Relaxed structures: P4/mbm V3B2(201) on R-3c Zr3O(10-11)

2 cells of V3B2(201) on 3 of Zr3O(10-11), with [1-1-2] along [2-31-1]; the film is strained by +2.3% and −4.7% in the plane and +0.8% along its normal. The learned potential PET-MAD placed the film on the substrate, for up to three pairs of terminations. DFT then relaxed up to 6 Å on each side of the interface, with the rest of the substrate held and the rest of the film rigid, and the same atoms of each slab alone.

The interface (48 B, 15 O, 72 V and 45 Zr atoms), relaxed in r2SCAN+rVV10:
180
Lattice="-8.4655 -5.4303 0 8.4655 -5.4303 0 0 0 38.4" pbc="T T F"
Zr -3.867 -5.303 7.655
Zr 1.777 -5.303 7.655
Zr 7.42 -5.303 7.655
O -5.669 -6.334 7.875
O -0.026 -6.334 7.875
O 5.618 -6.334 7.875
Zr -1.696 -7.601 8.285
Zr 3.948 -7.601 8.285
Zr 1.126 -2.171 8.285
Zr -6.524 -4.683 9.003
Zr -0.88 -4.683 9.003
Zr 4.763 -4.683 9.003
Zr -4.642 -7.197 9.717
Zr 1.002 -7.197 9.717
Zr -1.82 -1.766 9.717
O -2.788 -8.363 10.142
O 2.855 -8.363 10.142
O 0.033 -2.932 10.142
Zr -0.98 -9.581 10.569
Zr -3.802 -4.15 10.569
Zr 1.842 -4.15 10.569
Zr -1.921 -6.621 11.294
Zr 3.723 -6.621 11.294
Zr 0.901 -1.191 11.294
Zr 1.863 -9.102 12.057
Zr -0.959 -3.672 12.057
Zr 4.685 -3.672 12.057
O 0 -10.345 12.47
O -2.822 -4.915 12.47
O 2.822 -4.915 12.47
Zr -4.701 -6.109 12.874
Zr 0.963 -6.145 12.877
Zr 6.598 -6.126 12.887
Zr -0.865 -8.616 13.625
Zr 1.942 -3.176 13.606
Zr -3.688 -3.174 13.652
Zr -7.5 -5.66 14.423
Zr -1.85 -5.715 14.361
Zr 3.773 -5.672 14.401
O -5.638 -6.865 14.778
O -0.001 -6.911 14.792
O 5.639 -6.869 14.828
Zr -3.769 -8.065 15.111
Zr -0.954 -2.655 15.139
Zr 1.856 -8.104 15.207
Zr -4.74 -5.086 15.912
Zr 0.841 -5.147 15.902
Zr 6.56 -5.146 15.949
Zr 1.996 -2.324 16.695
Zr -0.913 -7.701 16.789
O -2.813 -8.808 16.869
Zr 4.744 -7.563 16.885
O 2.897 -8.726 17.047
O 0.046 -3.419 16.99
Zr -1.854 -4.61 17.363
Zr 3.955 -4.652 17.565
Zr -7.086 -4.813 17.662
Zr -0.778 -1.608 17.958
Zr -3.723 -7.108 18.089
Zr 1.75 -6.906 18.094
B -2.262 -3.115 19.399
B 1.997 -4.703 19.456
B -2.348 -8.625 19.616
V -0.23 -4.222 19.739
V -4.519 -3.674 19.709
V -0.39 -9.666 19.768
V 5.794 -5.349 19.824
B -6.46 -4.664 19.814
V 3.912 -3.595 19.892
V 1.582 -2.533 19.885
V -2.655 -5.284 19.985
V 1.532 -8.071 20.157
V -0.929 -7.049 20.292
V 3.37 -6.277 20.337
B 5.305 -7.442 20.423
V -5.161 -6.234 20.405
B -7.46 -5.897 20.378
B 1.091 -5.903 20.363
B -3.19 -7.385 20.474
V -0.895 -1.627 20.488
B -4.239 -4.694 21.631
B 0.024 -3.192 21.624
B -0.058 -8.598 21.655
B 4.25 -4.738 21.653
V -2.292 -9.001 21.8
V 1.961 -4.329 21.767
V -2.264 -3.582 21.757
V -6.544 -4.32 21.866
V -0.452 -5.303 22.041
V 3.779 -8.027 22.083
V 7.986 -5.294 22.095
V 3.762 -2.595 22.094
V 1.353 -7.017 22.405
V -2.877 -6.28 22.403
V 5.592 -6.311 22.397
V 1.363 -1.599 22.407
B -0.931 -7.401 22.551
B -5.137 -5.901 22.571
B 3.328 -5.915 22.552
B -0.891 -2.001 22.589
B 2.229 -8.604 23.725
B -1.998 -4.704 23.696
B 6.45 -4.708 23.709
B 2.224 -3.19 23.704
V -0.047 -8.994 23.866
V -4.266 -4.313 23.858
V 4.194 -4.327 23.868
V -0.027 -3.583 23.857
V -2.461 -8.018 24.174
V -6.685 -5.305 24.189
V 1.78 -5.302 24.164
V -2.45 -2.593 24.169
V -4.867 -7.038 24.487
V 3.599 -7.035 24.482
V -0.638 -6.283 24.475
V -0.635 -0.855 24.487
B 1.332 -7.415 24.642
B -2.894 -5.899 24.631
B 5.566 -5.909 24.634
B 1.335 -1.992 24.634
B 0.234 -10.133 25.79
B 0.234 -4.702 25.79
B -4.001 -3.19 25.79
B 4.464 -3.19 25.79
V 2.204 -9.006 25.947
V -2.031 -4.314 25.946
V 6.435 -4.314 25.946
V 2.204 -3.576 25.947
V -0.209 -8.017 26.244
V -4.442 -5.304 26.245
V 4.024 -5.304 26.245
V -0.209 -2.587 26.244
V -2.627 -7.031 26.549
V 5.839 -7.031 26.549
V -6.859 -6.291 26.55
V 1.607 -6.291 26.55
B -4.889 -7.422 26.713
B 3.576 -7.422 26.713
B -0.657 -5.9 26.712
B -0.657 -0.47 26.712
B -1.758 -8.619 27.848
B -5.99 -4.702 27.849
B 2.475 -4.702 27.849
B -1.758 -3.189 27.848
V 0.208 -9.734 28.025
V 0.208 -4.304 28.025
V -4.026 -3.586 28.024
V 4.44 -3.587 28.024
V 2.044 -8.014 28.354
V -2.188 -5.308 28.353
V 6.278 -5.308 28.353
V 2.044 -2.583 28.354
V -0.368 -7.03 28.594
V -4.601 -6.292 28.596
V 3.865 -6.292 28.596
V -0.368 -1.599 28.594
B -2.668 -7.433 28.781
B -6.901 -5.888 28.782
B 1.564 -5.888 28.782
B -2.668 -2.003 28.781
V -1.751 -8.966 30.011
B 0.494 -8.624 30.015
B -3.738 -4.696 30.015
B 4.727 -4.696 30.015
V -5.981 -4.354 30.012
V 2.484 -4.354 30.012
V -1.751 -3.535 30.011
B 0.494 -3.194 30.015
V 0.033 -10.745 30.462
V -4.201 -8.002 30.46
V 4.265 -8.003 30.46
V 0.033 -5.315 30.462
V 1.854 -6.977 30.605
V -2.378 -6.344 30.604
V 6.087 -6.344 30.604
V 1.854 -1.547 30.605
B -0.427 -7.39 30.797
B -4.661 -5.928 30.8
B 3.805 -5.928 30.8
B -0.427 -1.959 30.797

The strained slab of P4/mbm V3B2(201) alone (48 B and 72 V atoms), relaxed in r2SCAN+rVV10:
120
Lattice="-8.4655 -5.4303 0 8.4655 -5.4303 0 0 0 25.6" pbc="T T F"
B -2.253 -8.591 7.186
B -6.485 -4.694 7.186
B 1.98 -4.694 7.186
B -2.252 -3.16 7.186
V -0.319 -9.668 7.377
V -0.319 -4.238 7.377
V -4.552 -3.616 7.377
V 3.914 -3.616 7.377
V 1.501 -8.021 7.541
V -2.732 -5.264 7.541
V 5.733 -5.264 7.541
V 1.5 -2.59 7.541
B -3.196 -7.39 7.961
B 5.27 -7.39 7.961
V -0.936 -7.031 8
V -5.169 -6.254 8
V 3.296 -6.254 8
B -7.428 -5.895 7.961
B 1.037 -5.895 7.961
V -0.936 -1.6 8
B -0.02 -8.588 9.221
B -4.253 -4.696 9.221
B 4.213 -4.696 9.221
B -0.02 -3.158 9.221
V -2.311 -8.979 9.393
V -6.544 -4.305 9.393
V 1.921 -4.305 9.393
V -2.311 -3.549 9.393
V 3.739 -8.009 9.657
V -0.493 -5.276 9.657
V 7.972 -5.276 9.657
V 3.739 -2.578 9.657
V 1.336 -7.006 9.979
V -2.897 -6.278 9.979
V 5.569 -6.278 9.979
V 1.336 -1.576 9.979
B -0.927 -7.394 10.158
B -5.16 -5.891 10.157
B 3.306 -5.891 10.157
B -0.927 -1.963 10.158
B 2.206 -8.595 11.295
B -2.027 -4.69 11.295
B 6.439 -4.69 11.295
B 2.206 -3.164 11.295
V -0.055 -8.982 11.445
V -4.288 -4.302 11.445
V 4.178 -4.302 11.445
V -0.055 -3.552 11.445
V -2.471 -8.002 11.763
V -6.703 -5.282 11.763
V 1.763 -5.282 11.763
V -2.471 -2.572 11.763
V -4.885 -7.02 12.069
V 3.581 -7.02 12.069
V -0.652 -6.264 12.069
V -0.652 -0.834 12.069
B 1.314 -7.399 12.221
B -2.919 -5.885 12.22
B 5.547 -5.885 12.22
B 1.314 -1.969 12.221
B 0.216 -10.114 13.376
B 0.216 -4.684 13.376
B -4.019 -3.171 13.376
B 4.447 -3.171 13.376
V 2.186 -8.988 13.533
V -2.048 -4.295 13.532
V 6.417 -4.295 13.532
V 2.186 -3.558 13.533
V -0.227 -7.999 13.83
V -4.459 -5.285 13.831
V 4.006 -5.285 13.831
V -0.227 -2.568 13.83
V -2.644 -7.012 14.135
V 5.821 -7.012 14.135
V -6.877 -6.272 14.136
V 1.589 -6.272 14.136
B -4.907 -7.404 14.299
B 3.559 -7.404 14.299
B -0.675 -5.881 14.298
B -0.675 -0.451 14.298
B -1.776 -8.601 15.434
B -6.008 -4.684 15.435
B 2.458 -4.684 15.435
B -1.776 -3.171 15.434
V 0.19 -9.716 15.611
V 0.19 -4.285 15.611
V -4.043 -3.568 15.61
V 4.422 -3.568 15.61
V 2.027 -7.995 15.94
V -2.205 -5.289 15.939
V 6.26 -5.289 15.939
V 2.027 -2.565 15.94
V -0.386 -7.011 16.18
V -4.619 -6.274 16.181
V 3.847 -6.274 16.181
V -0.386 -1.581 16.18
B -2.686 -7.415 16.366
B -6.919 -5.87 16.368
B 1.547 -5.87 16.368
B -2.686 -1.984 16.366
V -1.769 -8.947 17.597
B 0.476 -8.606 17.601
B -3.756 -4.678 17.601
B 4.71 -4.678 17.601
V -5.999 -4.336 17.598
V 2.467 -4.336 17.598
V -1.769 -3.517 17.597
B 0.476 -3.175 17.601
V 0.015 -10.726 18.048
V -4.219 -7.984 18.046
V 4.247 -7.984 18.046
V 0.015 -5.296 18.048
V 1.836 -6.958 18.191
V -2.396 -6.326 18.19
V 6.07 -6.326 18.19
V 1.836 -1.528 18.191
B -0.445 -7.371 18.383
B -4.678 -5.91 18.386
B 3.787 -5.91 18.386
B -0.445 -1.941 18.383

The interface (48 B, 15 O, 72 V and 45 Zr atoms), relaxed in r2SCAN+rVV10:
180
Lattice="-8.4655 -5.4303 0 8.4655 -5.4303 0 0 0 38.4" pbc="T T F"
Zr -6.736 -4.585 7.622
Zr -1.092 -4.585 7.622
Zr 4.552 -4.585 7.622
Zr -4.658 -7.066 8.366
Zr 0.986 -7.066 8.366
Zr -1.836 -1.636 8.366
O -2.818 -8.432 8.594
O 2.826 -8.432 8.594
O 0.004 -3.002 8.594
Zr -0.946 -9.564 9.058
Zr -3.768 -4.133 9.058
Zr 1.876 -4.133 9.058
Zr -1.963 -6.66 9.709
Zr 3.68 -6.66 9.709
Zr 0.858 -1.23 9.709
Zr 1.869 -9.141 10.549
Zr -0.953 -3.711 10.549
Zr 4.691 -3.711 10.549
O 0.003 -10.343 10.951
O -2.819 -4.913 10.951
O 2.825 -4.913 10.951
Zr -4.662 -6.129 11.364
Zr 0.981 -6.129 11.364
Zr 6.625 -6.129 11.364
Zr -0.898 -8.611 12.106
Zr -3.72 -3.181 12.106
Zr 1.924 -3.181 12.106
Zr -7.503 -5.673 12.842
Zr -1.859 -5.673 12.842
Zr 3.785 -5.673 12.842
O -5.643 -6.887 13.278
O -0.003 -6.913 13.276
O 5.621 -6.883 13.267
Zr -3.769 -8.106 13.669
Zr -0.985 -2.642 13.684
Zr 1.857 -8.107 13.767
Zr -4.796 -5.158 14.429
Zr 0.842 -5.173 14.397
Zr 6.529 -5.204 14.471
Zr 1.774 -2.25 15.119
Zr -0.938 -7.763 15.167
Zr 4.613 -7.616 15.167
O -2.844 -8.947 15.621
O -0.078 -3.41 15.571
O 2.86 -8.864 15.717
Zr -1.892 -4.636 15.819
Zr 3.679 -4.625 15.907
Zr 1.043 -10.069 16.116
Zr -3.646 -7.259 16.768
Zr -0.984 -1.864 17.084
Zr 1.925 -7.294 17.19
O -2.705 -5.601 17.448
Zr 0.908 -4.233 17.395
Zr 6.685 -4.351 17.506
Zr -4.362 -4.209 17.502
O 2.715 -5.263 17.717
O 0.058 -0.119 17.824
Zr 1.986 -1.313 17.977
Zr -0.93 -6.701 18.126
Zr 4.577 -6.322 18.095
B 0.61 -2.912 19.445
B 0.528 -8.346 19.548
B 4.927 -4.46 19.646
V 2.662 -4.082 19.66
V -1.673 -3.447 19.73
V 0.137 -10.55 19.773
V -4.062 -7.797 19.83
B -3.625 -4.476 19.788
V -5.969 -4.029 19.769
V -1.683 -8.767 19.931
V 0.181 -5.069 20.038
V 4.392 -7.868 20.056
V 1.945 -6.835 20.392
V 6.223 -6.073 20.409
B -4.581 -5.715 20.4
B 3.971 -5.714 20.439
B -0.321 -7.168 20.504
V -2.303 -6.03 20.486
B -0.296 -1.79 20.457
V 1.957 -1.416 20.501
B 2.881 -2.984 21.622
B -1.34 -9.948 21.674
B 2.835 -8.387 21.663
B -1.38 -4.479 21.664
V 0.581 -8.784 21.793
V 4.813 -4.108 21.819
V 0.6 -3.37 21.778
V -3.677 -4.107 21.875
V -1.832 -7.811 22.137
V -6.079 -5.082 22.107
V 2.417 -5.088 22.075
V -1.827 -2.382 22.115
V -4.249 -6.823 22.432
V 4.23 -6.813 22.432
V -0.012 -6.063 22.436
V -0.005 -0.656 22.415
B 1.946 -7.193 22.582
B -2.28 -5.683 22.615
B 6.197 -5.694 22.586
B 1.974 -1.789 22.601
B 0.853 -9.92 23.726
B -3.376 -8.405 23.735
B 0.868 -4.489 23.724
B -3.373 -2.967 23.746
V -1.398 -9.541 23.895
V 2.823 -8.785 23.886
V -1.398 -4.097 23.888
V 2.839 -3.367 23.881
V 0.408 -7.805 24.196
V -3.823 -5.093 24.21
V 4.648 -5.09 24.199
V 0.416 -2.376 24.191
V -2 -6.822 24.516
V -6.233 -6.073 24.508
V 2.232 -6.071 24.506
V -1.998 -1.392 24.509
B -4.266 -7.208 24.66
B 4.199 -7.203 24.664
B -0.025 -5.685 24.662
B -0.029 -0.263 24.655
B -1.134 -8.406 25.816
B -5.364 -4.488 25.815
B 3.101 -4.488 25.815
B -1.134 -2.976 25.816
V 0.836 -9.53 25.971
V 0.836 -4.1 25.971
V -3.394 -3.362 25.972
V 5.071 -3.362 25.972
V 2.658 -7.803 26.27
V -1.575 -5.09 26.271
V 6.891 -5.09 26.271
V 2.658 -2.373 26.27
V 0.24 -6.817 26.575
V -3.992 -6.077 26.576
V 4.474 -6.077 26.576
V 0.24 -1.386 26.575
B -2.022 -7.208 26.738
B -6.256 -5.686 26.738
B 2.209 -5.686 26.738
B -2.022 -1.778 26.738
B 1.109 -8.405 27.874
B -3.123 -4.489 27.875
B 5.342 -4.489 27.875
B 1.109 -2.975 27.874
V -1.159 -8.803 28.05
V -1.159 -3.373 28.05
V -5.391 -4.09 28.05
V 3.075 -4.09 28.05
V -3.554 -7.8 28.38
V -7.786 -5.094 28.379
V 0.679 -5.094 28.379
V -3.554 -2.369 28.38
V -5.967 -6.816 28.62
V 2.499 -6.816 28.62
V -1.734 -6.078 28.621
V 6.732 -6.078 28.621
B 0.199 -7.219 28.806
B -4.034 -5.674 28.808
B 4.431 -5.674 28.808
B 0.199 -1.789 28.806
B -0.871 -9.912 30.041
V 1.116 -8.752 30.037
B 3.36 -8.41 30.041
B -0.871 -4.482 30.041
V -3.114 -4.14 30.037
V 5.351 -4.14 30.037
V 1.116 -3.321 30.037
B 3.36 -2.98 30.041
V -1.334 -7.789 30.486
V -5.566 -5.1 30.488
V 2.899 -5.101 30.488
V -1.334 -2.358 30.486
V -3.745 -6.763 30.631
V 4.721 -6.763 30.631
V 0.489 -6.13 30.63
V 0.489 -0.7 30.63
B 2.44 -7.175 30.823
B -1.794 -5.714 30.826
B 6.672 -5.714 30.826
B 2.44 -1.745 30.823

The interface (48 B, 15 O, 72 V and 45 Zr atoms), relaxed in r2SCAN+rVV10:
180
Lattice="-8.4655 -5.4303 0 8.4655 -5.4303 0 0 0 38.4" pbc="T T F"
Zr -1.72 -7.711 7.523
Zr 3.923 -7.711 7.523
Zr 1.101 -2.28 7.523
Zr -6.751 -4.659 8.215
Zr -1.107 -4.659 8.215
Zr 4.537 -4.659 8.215
Zr -4.728 -7.103 8.872
Zr 0.916 -7.103 8.872
Zr -1.906 -1.673 8.872
O -2.787 -8.393 9.274
O 2.856 -8.393 9.274
O 0.034 -2.962 9.274
Zr -0.975 -9.645 9.755
Zr -3.797 -4.215 9.755
Zr 1.847 -4.215 9.755
Zr -1.924 -6.656 10.461
Zr 3.72 -6.656 10.461
Zr 0.898 -1.226 10.461
Zr 1.854 -9.115 11.174
Zr -0.968 -3.685 11.174
Zr 4.676 -3.685 11.174
O -0.003 -10.345 11.652
O -2.825 -4.915 11.652
O 2.819 -4.915 11.652
Zr -4.68 -6.147 12.07
Zr 0.964 -6.147 12.07
Zr 6.608 -6.147 12.07
Zr -0.896 -8.621 12.796
Zr -3.718 -3.191 12.796
Zr 1.926 -3.191 12.796
Zr 3.797 -5.71 13.525
Zr -7.473 -5.636 13.503
Zr -1.844 -5.637 13.522
O -5.633 -6.89 13.921
O 0.015 -6.873 13.974
O 5.669 -6.9 13.978
Zr 1.861 -8.154 14.448
Zr -0.936 -2.735 14.42
Zr -3.876 -8.237 14.496
Zr -4.581 -5.247 15.117
Zr 1.068 -5.218 15.162
Zr 6.575 -5.186 15.166
Zr 4.747 -7.744 15.82
Zr -1.062 -7.595 15.773
Zr 1.749 -2.009 15.762
O 2.942 -8.909 16.277
O -2.892 -8.927 16.435
O 0.073 -3.344 16.389
Zr 1.095 -10.088 16.862
O 2.18 -5.501 16.989
Zr -1.628 -4.702 16.994
Zr 4.173 -5.155 17.427
Zr -0.936 -1.512 17.446
Zr -4.336 -7.47 17.529
Zr 1.064 -7.132 17.778
Zr -4.558 -4.373 18.109
Zr -1.574 -9.218 18.217
Zr 1.313 -3.862 18.159
O 0.188 -10.604 18.685
O -2.51 -5.095 18.841
B -0.534 -2.445 19.637
B -0.483 -7.511 19.717
B -4.817 -6.167 19.706
V 1.451 -1.156 19.733
V -2.689 -6.976 19.82
B 3.706 -6.016 19.78
V 5.665 -7.144 19.857
V -0.836 -5.313 19.96
V 3.301 -8.122 20.091
V 1.457 -6.414 20.105
V 3.373 -2.815 20.094
V 7.486 -5.581 20.195
V 0.866 -9.158 20.358
B -5.595 -4.852 20.482
V 5.13 -4.501 20.503
B -1.394 -8.75 20.586
B 2.813 -4.815 20.589
V -3.364 -4.506 20.588
V 0.867 -3.723 20.714
B -1.439 -3.336 20.755
B 1.772 -7.62 21.802
B -2.444 -6.059 21.785
B 5.974 -6.071 21.789
B 1.783 -2.133 21.762
V -0.513 -7.2 21.927
V -4.739 -6.439 21.907
V -0.502 -1.759 21.941
V 3.727 -6.439 21.955
V -2.919 -8.161 22.209
V -7.148 -5.463 22.173
V 1.317 -5.472 22.288
V -2.954 -2.745 22.258
V -1.101 -9.914 22.529
V -5.341 -3.759 22.542
V -1.111 -4.484 22.589
V 3.15 -3.716 22.56
B 0.848 -8.8 22.673
B -3.364 -4.868 22.729
B 5.1 -4.848 22.703
B 0.886 -3.329 22.772
B -4.455 -7.575 23.849
B -0.223 -0.627 23.848
B 3.991 -7.584 23.86
B -0.237 -6.072 23.866
V 1.74 -7.212 24.016
V -2.491 -6.449 24.011
V 5.972 -6.446 24.009
V 1.75 -1.741 24.007
V -0.68 -8.183 24.317
V -4.909 -5.461 24.321
V 3.556 -5.463 24.326
V -0.673 -2.744 24.332
V 1.138 -9.912 24.619
V 1.147 -4.484 24.65
V -3.091 -3.731 24.638
V 5.376 -3.728 24.63
B 3.107 -8.783 24.784
B -1.121 -4.864 24.794
B 7.349 -4.865 24.776
B 3.117 -3.341 24.784
B -2.22 -7.578 25.94
B -6.455 -6.066 25.941
B 2.01 -6.066 25.941
B -2.22 -2.148 25.94
V -4.485 -7.19 26.096
V 3.981 -7.19 26.096
V -0.25 -6.452 26.097
V -0.25 -1.021 26.097
V 1.57 -8.18 26.395
V -2.663 -5.463 26.395
V 5.803 -5.463 26.395
V 1.57 -2.749 26.395
V -0.847 -9.166 26.7
V -5.081 -4.476 26.7
V 3.385 -4.476 26.7
V -0.847 -3.736 26.7
B -3.111 -8.776 26.863
B -7.343 -4.867 26.863
B 1.122 -4.867 26.863
B -3.111 -3.345 26.863
B 0.021 -7.578 27.999
B -4.212 -6.065 27.998
B 4.253 -6.065 27.998
B 0.021 -2.148 27.999
V -2.246 -7.18 28.175
V -6.48 -6.462 28.174
V 1.986 -6.462 28.174
V -2.246 -1.749 28.175
V 3.824 -8.183 28.503
V -0.41 -5.459 28.504
V 8.056 -5.459 28.504
V 3.824 -2.753 28.503
V 1.411 -9.168 28.746
V -2.822 -4.475 28.744
V 5.643 -4.475 28.744
V 1.411 -3.737 28.746
B -0.89 -8.764 28.932
B -5.122 -4.879 28.931
B 3.343 -4.879 28.931
B -0.89 -3.334 28.932
B 2.273 -7.572 30.166
V 0.03 -7.23 30.162
V -4.205 -6.411 30.161
V 4.26 -6.411 30.161
B -1.96 -6.069 30.165
B 6.505 -6.069 30.165
B 2.273 -2.142 30.166
V 0.03 -1.799 30.162
V -2.421 -8.19 30.613
V -6.655 -5.448 30.61
V 1.811 -5.448 30.61
V -2.421 -2.76 30.613
V -0.6 -9.852 30.755
V -0.6 -4.422 30.755
V -4.832 -3.789 30.754
V 3.633 -3.789 30.754
B -2.881 -4.835 30.948
B 5.584 -4.835 30.948
B 1.351 -8.804 30.95
B 1.351 -3.374 30.95
